Relaxed surfaces of Sr4Bi3 (I-43d)

Miller indices refer to the conventional cell with roughly a = 10.1 Å. A slab's termination, or an adsorbate's site, needn't be the most stable one. Unless it was free, the lattice is the bulk crystal's, which may come from another functional.

A (100) slab (18 Bi and 24 Sr atoms), relaxed in r2SCAN+rVV10 with the first 20 atoms held:
42
Lattice="10.1037 0 0 0 10.1037 0 0 0 30.5555" pbc="T T F"
Sr 3.264 6.839 12.013
Sr 6.839 8.316 12.013
Bi 3.789 0 12.752
Bi 6.315 5.052 12.752
Sr 6.839 1.787 13.49
Sr 3.264 3.264 13.49
Bi 0 2.526 14.015
Sr 9.365 5.79 14.539
Sr 0.738 9.365 14.539
Bi 2.526 6.315 15.278
Bi 7.578 8.841 15.278
Sr 5.79 5.79 16.016
Sr 4.313 9.365 16.016
Bi 5.052 2.526 16.541
Sr 8.316 1.787 17.065
Sr 1.787 3.264 17.065
Bi 1.263 0 17.804
Bi 8.841 5.052 17.804
Sr 1.787 6.839 18.542
Sr 8.316 8.316 18.542
Sr 2.428 6.031 8.096
Sr 8.131 8.799 8.358
Bi 1.265 8.975 8.519
Bi 5.308 7.316 8.952
Sr 4.252 0.371 9.531
Sr 5.622 4.157 9.733
Bi 7.501 1.424 10.056
Bi 2.442 3.453 10.052
Sr 9.356 4.22 11.012
Bi 10.099 7.543 11.01
Sr 0.638 0.813 11.092
Sr 4.414 0.813 19.463
Sr 5.799 4.22 19.544
Bi 5.057 7.543 19.546
Bi 7.655 1.424 20.5
Bi 2.609 3.453 20.503
Sr 9.534 4.157 20.823
Sr 0.8 0.371 21.024
Bi 9.848 7.316 21.603
Bi 3.786 8.975 22.037
Sr 7.024 8.799 22.198
Sr 2.623 6.031 22.46
